Relaxed surfaces of Ge11S2 (Cmcm)

Miller indices refer to the conventional cell with roughly a = 8.0 Å, b = 41.4 Å, c = 4.0 Å. A slab's termination, or an adsorbate's site, needn't be the most stable one. Unless it was free, the lattice is the bulk crystal's, which may come from another functional.

A (010) slab (22 Ge and 4 S atoms), relaxed in r2SCAN:
26
Lattice="4.0463 0 0 0 7.9347 0 0 0 33.0318" pbc="T T F"
Ge 1.012 0 6.834
S 1.012 1.819 8.134
S 1.012 6.116 8.134
Ge 1.012 1.245 10.289
Ge 1.012 6.689 10.289
Ge 3.035 1.903 11.53
Ge 3.035 6.032 11.53
Ge 3.035 3.967 12.876
Ge 3.035 0 13.078
Ge 1.012 3.967 14.326
Ge 1.012 0 14.438
Ge 1.012 1.993 15.814
Ge 1.012 5.942 15.814
Ge 3.035 1.975 17.218
Ge 3.035 5.96 17.218
Ge 3.035 3.967 18.594
Ge 3.035 0 18.706
Ge 1.012 3.967 19.953
Ge 1.012 0 20.156
Ge 1.012 2.065 21.502
Ge 1.012 5.87 21.502
Ge 3.035 2.722 22.743
Ge 3.035 5.213 22.743
S 3.035 2.149 24.898
S 3.035 5.786 24.898
Ge 3.035 3.967 26.198
